Relaxed structures: Pca21 HfO2(210) on I-42d CuAlS2(101)

1 cell of HfO2(210) on 2 of CuAlS2(101), with [001] along [010]; the film is strained by +4.8% and +3.5% in the plane and −2.4% along its normal. The learned potential PET-MAD placed the film on the substrate, for up to three pairs of terminations. DFT then relaxed up to 6 Å on each side of the interface, with the rest of the substrate held and the rest of the film rigid, and the same atoms of each slab alone.

The interface (16 Al, 16 Cu, 32 Hf, 64 O and 32 S atoms), relaxed in r2SCAN+rVV10:
160
Lattice="5.2772 0 0 0 11.7037 0 0 0 50.4" pbc="T T F"
S 3.625 3.98 7.232
S 0.986 9.832 7.232
Cu 5.18 2.683 7.841
Cu 2.542 8.535 7.841
Cu 4.951 5.254 8.47
Cu 2.312 11.106 8.47
S 1.429 1.525 8.771
S 4.068 7.377 8.771
Al 2.724 3.387 9.174
Al 0.085 9.239 9.174
S 1.389 5.112 9.888
S 4.028 10.964 9.888
Al 5.268 1.062 10.469
Al 2.629 6.914 10.469
S 3.947 2.801 11.027
S 1.308 8.653 11.027
Cu 5.276 4.571 11.631
Cu 2.637 10.423 11.631
S 1.284 0.474 12.226
S 3.923 6.326 12.226
Cu 2.639 2.234 12.815
Cu 0 8.086 12.815
S 1.319 4.01 13.435
S 3.958 9.862 13.435
Al 2.639 5.755 13.992
Al 0 11.607 13.992
S 3.993 1.663 14.581
S 1.354 7.515 14.581
Al 0 3.424 15.17
Al 2.639 9.276 15.17
S 3.958 5.169 15.728
S 1.319 11.02 15.728
Cu 2.639 1.093 16.347
Cu 0 6.945 16.347
S 1.284 2.853 16.936
S 3.923 8.705 16.936
Cu 2.639 4.614 17.525
Cu 0 10.466 17.525
S 3.958 0.538 18.145
S 1.319 6.39 18.145
Al 0 2.283 18.703
Al 2.639 8.134 18.703
S 3.993 4.043 19.291
S 1.354 9.895 19.291
Al 5.268 5.817 19.855
Al 2.636 11.664 19.862
S 1.327 1.707 20.442
S 3.963 7.561 20.449
Cu 2.702 3.439 21.126
Cu 0.079 9.277 21.134
S 1.328 5.252 21.563
S 3.948 11.069 21.587
Cu 5.249 1.17 22.222
Cu 2.632 7.042 22.247
S 3.945 2.872 22.988
S 1.264 8.688 23.034
Al 5.224 4.679 23.226
Al 2.503 10.539 23.226
S 1.508 0.725 23.898
S 4.123 6.514 23.965
S 1.439 4.263 24.827
S 3.96 10.129 24.881
Al 3.119 2.557 25.204
Al 0.203 8.253 25.17
O 0.952 9.675 26.038
Hf 0.574 0.009 26.12
O 3.934 3.994 26.056
O 4.392 1.588 26.156
Hf 3.088 5.854 26.255
O 1.606 7.392 26.446
O 4.28 7.67 26.533
O 1.817 1.961 26.596
Hf 2.73 9.226 26.943
Hf 0.349 3.389 27.086
O 2.355 11.256 27.12
O 1.678 4.893 27.522
O 4.262 5.594 28.041
O 4.892 11.678 27.989
Hf 3.087 1.182 28.103
Hf 0.197 7.29 28.309
O 4.132 9.038 28.623
O 4.271 2.896 28.7
O 1.481 9.056 28.785
O 1.608 2.856 28.988
Hf 2.774 4.637 29.257
O 2.008 6.643 29.3
O 2.087 0.139 29.578
Hf 0.245 10.622 29.571
O 4.682 7.138 30.251
Hf 2.86 8.358 30.28
O 4.664 0.752 30.493
Hf 0.227 2.648 30.559
O 4.206 4.403 30.846
O 4.177 9.941 31.048
O 1.542 4.499 31.064
O 1.551 10.037 31.224
Hf 2.853 0.079 31.504
O 2.089 2.008 31.526
Hf 0.232 6.06 31.808
O 2.061 7.274 31.818
O 4.699 2.563 32.552
Hf 2.87 3.774 32.561
O 4.731 7.826 32.844
Hf 0.214 9.753 32.866
O 4.191 11.504 33.146
O 4.177 5.338 33.308
O 1.542 11.6 33.324
O 1.551 5.434 33.484
Hf 2.853 7.179 33.764
O 2.089 9.108 33.786
Hf 0.232 1.457 34.068
O 2.061 2.671 34.078
O 4.699 9.663 34.812
Hf 2.87 10.874 34.821
O 4.731 3.222 35.104
Hf 0.214 5.15 35.126
O 4.191 6.901 35.406
O 4.177 0.734 35.568
O 1.542 6.996 35.584
O 1.551 0.83 35.744
Hf 2.853 2.575 36.024
O 2.089 4.505 36.046
Hf 0.232 8.557 36.328
O 2.061 9.771 36.338
O 4.699 5.059 37.072
Hf 2.87 6.27 37.081
Hf 0.214 0.546 37.386
O 4.731 10.322 37.364
O 4.191 2.297 37.666
O 1.542 2.392 37.844
O 4.177 7.834 37.828
O 1.551 7.93 38.004
Hf 2.831 9.714 38.292
O 2.098 11.617 38.297
Hf 0.35 4.045 38.575
O 2.15 5.187 38.661
Hf 2.948 1.698 39.285
O 4.681 0.449 39.36
O 4.798 5.782 39.63
Hf 0.12 7.765 39.608
O 4.108 9.428 39.929
O 4.285 3.281 40.018
O 1.451 9.484 40.139
O 1.7 3.286 40.266
Hf 3.114 4.936 40.666
O 1.822 6.92 40.734
O 1.898 0.706 40.778
Hf 0.148 11.013 40.96
O 4.527 7.588 41.61
Hf 2.755 8.903 41.77
Hf 0.494 3.031 41.911
O 4.544 1.292 41.954
O 4.617 4.699 42.221
O 1.887 4.765 42.295
O 4.007 10.46 42.298
Hf 0.748 6.418 42.374
Hf 2.737 0.509 42.537
O 1.509 10.57 42.496
O 1.691 2.05 43.185
O 1.885 7.793 43.191

The strained slab of Pca21 HfO2(210) alone (32 Hf and 64 O atoms), relaxed in r2SCAN+rVV10:
96
Lattice="5.2772 0 0 0 11.7037 0 0 0 30.72" pbc="T T F"
O 4.495 4.523 6.622
O 4.282 10.274 6.629
Hf 0.061 0.11 7.259
O 4.112 1.746 7.312
Hf 3.366 5.905 7.434
O 1.336 1.862 7.513
O 4.499 7.56 7.524
O 1.95 7.63 7.597
Hf 3.107 9.298 7.916
O 1.858 11.028 7.88
Hf 0.085 3.416 8.041
O 1.861 4.74 8.197
Hf 2.756 1.303 8.844
O 4.501 11.605 9.026
O 4.44 5.389 9.071
Hf 0.455 7.383 9.137
O 4.321 9.031 9.554
O 4.051 2.827 9.666
O 1.631 9.044 9.796
O 1.432 2.896 9.876
Hf 2.73 4.553 10.194
O 2.154 6.544 10.171
O 2.022 0.172 10.457
Hf 0.288 10.627 10.515
O 4.779 7.133 11.154
Hf 2.973 8.279 11.23
O 4.719 0.705 11.513
Hf 0.162 2.604 11.508
O 4.159 4.377 11.77
O 1.522 4.496 11.984
O 4.157 9.938 11.969
O 1.53 10.034 12.144
Hf 2.832 0.076 12.424
O 2.068 2.005 12.446
Hf 0.211 6.058 12.729
O 2.041 7.271 12.738
O 4.678 2.56 13.472
Hf 2.85 3.771 13.481
O 4.71 7.823 13.764
Hf 0.193 9.751 13.787
O 4.17 11.501 14.067
O 4.157 5.335 14.229
O 1.522 11.597 14.244
O 1.53 5.431 14.404
Hf 2.832 7.176 14.684
O 2.068 9.105 14.706
Hf 0.211 1.454 14.989
O 2.041 2.668 14.998
O 4.678 9.66 15.732
Hf 2.85 10.871 15.741
O 4.71 3.219 16.024
Hf 0.193 5.147 16.047
O 4.17 6.898 16.327
O 4.157 0.731 16.489
O 1.522 6.993 16.504
O 1.53 0.827 16.665
Hf 2.832 2.572 16.944
O 2.068 4.502 16.966
Hf 0.211 8.554 17.249
O 2.041 9.768 17.258
O 4.678 5.056 17.992
Hf 2.85 6.267 18.001
Hf 0.193 0.543 18.307
O 4.71 10.319 18.284
O 4.17 2.294 18.587
O 4.157 7.831 18.749
O 1.522 2.389 18.764
O 1.53 7.928 18.924
Hf 2.81 9.711 19.213
O 2.077 11.614 19.218
Hf 0.33 4.042 19.495
O 2.13 5.184 19.581
Hf 2.927 1.695 20.205
O 4.661 0.446 20.281
Hf 0.1 7.762 20.528
O 4.778 5.779 20.55
O 4.088 9.425 20.849
O 4.264 3.278 20.938
O 1.431 9.481 21.059
O 1.68 3.283 21.187
Hf 3.094 4.933 21.586
O 1.878 0.703 21.698
O 1.801 6.917 21.654
Hf 0.128 11.01 21.88
O 4.507 7.585 22.531
Hf 2.735 8.9 22.691
Hf 0.474 3.029 22.831
O 4.523 1.289 22.874
O 4.596 4.696 23.142
O 1.866 4.762 23.216
O 3.986 10.457 23.218
Hf 0.728 6.415 23.294
O 1.488 10.567 23.416
Hf 2.717 0.506 23.457
O 1.671 2.047 24.105
O 1.865 7.79 24.111

The interface (16 Al, 16 Cu, 32 Hf, 64 O and 32 S atoms), relaxed in r2SCAN+rVV10:
160
Lattice="5.2772 0 0 0 11.7037 0 0 0 50.4" pbc="T T F"
S 1.328 1.626 6.812
S 3.966 7.478 6.812
S 1.307 5.178 7.744
S 3.946 11.03 7.744
Al 2.225 3.203 7.97
Al 4.864 9.055 7.97
Al 0.011 0.973 8.45
Al 2.65 6.825 8.45
S 4.05 2.791 9.153
S 1.412 8.643 9.153
Cu 0.157 4.574 9.613
Cu 2.795 10.426 9.613
S 1.29 0.417 10.267
S 3.929 6.269 10.267
Cu 2.597 2.208 10.816
Cu 5.235 8.059 10.816
S 1.332 4.004 11.493
S 3.97 9.855 11.493
Al 2.639 5.755 12.04
Al 0 11.607 12.04
S 3.993 1.663 12.629
S 1.354 7.515 12.629
Al 0 3.424 13.218
Al 2.639 9.276 13.218
S 3.958 5.169 13.776
S 1.319 11.02 13.776
Cu 2.639 1.093 14.396
Cu 0 6.945 14.396
S 1.284 2.853 14.984
S 3.923 8.705 14.984
Cu 2.639 4.614 15.573
Cu 0 10.466 15.573
S 3.958 0.538 16.193
S 1.319 6.39 16.193
Al 0 2.283 16.751
Al 2.639 8.134 16.751
S 3.993 4.043 17.34
S 1.354 9.895 17.34
Al 0 5.803 17.928
Al 2.639 11.655 17.928
S 1.319 1.696 18.486
S 3.958 7.548 18.486
Cu 2.639 3.472 19.106
Cu 0 9.324 19.106
S 1.293 5.247 19.709
S 3.939 11.077 19.683
Cu 0.005 1.132 20.288
Cu 2.684 6.978 20.335
S 4.005 2.942 20.857
S 1.298 8.75 20.88
Al 2.636 10.481 21.428
Al 0.03 4.671 21.496
S 1.462 0.61 21.978
S 3.957 6.365 22.168
Al 2.733 2.381 22.621
Al 5.208 8.184 22.603
S 1.389 4.092 23.223
S 3.898 9.928 23.22
Cu 5.125 0.054 23.34
Cu 2.529 5.939 23.929
S 4.057 1.758 24.302
S 1.26 7.807 24.308
Cu 2.202 9.789 24.76
Cu 0.633 2.865 24.918
O 2.401 5.56 26.072
O 1.991 11.213 26.068
Hf 3.074 1.155 26.598
O 1.601 2.61 26.592
Hf 1.13 7.053 26.744
O 2.273 8.651 27.076
O 4.195 2.897 27.195
O 4.979 8.674 27.164
O 4.809 0.332 27.371
Hf 0.778 10.367 27.47
Hf 3.262 4.652 27.607
O 5.011 5.819 27.632
Hf 0.529 2.357 28.351
O 2.186 0.939 28.462
O 2.286 6.481 28.522
Hf 3.453 8.434 28.696
O 1.882 3.889 29.065
O 2.042 10.098 29.08
O 4.642 10.127 29.314
O 4.554 4.068 29.411
Hf 0.584 5.69 29.67
O 5.193 7.619 29.689
O 5.03 1.272 29.95
Hf 3.301 0.037 29.962
O 2.529 8.2 30.666
Hf 0.722 9.404 30.741
O 2.475 1.804 30.976
Hf 3.258 3.693 30.999
O 1.96 5.439 31.245
O 4.587 5.584 31.479
O 1.946 11.026 31.464
O 4.596 11.122 31.64
Hf 0.621 1.163 31.919
O 5.134 3.093 31.942
Hf 3.277 7.145 32.224
O 5.106 8.359 32.233
O 2.467 3.647 32.967
Hf 0.639 4.858 32.976
O 2.499 8.91 33.259
Hf 3.259 10.838 33.282
O 1.959 0.885 33.562
O 4.587 0.98 33.739
O 1.946 6.422 33.724
O 4.596 6.519 33.9
Hf 0.621 8.264 34.179
O 5.134 10.193 34.202
Hf 3.277 2.542 34.484
O 5.106 3.755 34.493
Hf 0.639 0.255 35.236
O 2.467 10.748 35.227
O 2.499 4.307 35.519
Hf 3.259 6.235 35.542
O 1.959 7.986 35.822
O 1.946 1.819 35.984
O 4.587 8.081 35.999
O 4.596 1.915 36.16
Hf 0.621 3.66 36.439
O 5.134 5.589 36.462
Hf 3.277 9.642 36.744
O 5.106 10.856 36.753
O 2.467 6.144 37.487
Hf 0.639 7.355 37.496
Hf 3.259 1.631 37.802
O 2.499 11.407 37.779
O 1.959 3.382 38.082
O 1.946 8.919 38.244
O 4.587 3.477 38.26
O 4.596 9.015 38.42
O 5.143 0.998 38.713
Hf 0.599 10.799 38.708
Hf 3.396 5.13 38.991
O 5.196 6.271 39.077
Hf 0.716 2.783 39.7
O 2.449 1.533 39.776
O 2.566 6.866 40.046
Hf 3.166 8.849 40.023
O 1.876 10.512 40.345
O 2.053 4.366 40.434
O 4.497 10.569 40.554
O 4.746 4.371 40.682
Hf 0.883 6.02 41.081
O 4.867 8.005 41.15
O 4.944 1.791 41.194
Hf 3.194 0.394 41.375
O 2.296 8.672 42.026
Hf 0.523 9.988 42.186
Hf 3.54 4.116 42.327
O 2.312 2.377 42.369
O 2.385 5.784 42.637
O 4.932 5.85 42.711
O 1.775 11.544 42.713
Hf 3.794 7.503 42.789
O 4.554 11.655 42.911
Hf 0.505 1.593 42.952
O 4.736 3.135 43.601
O 4.931 8.877 43.606
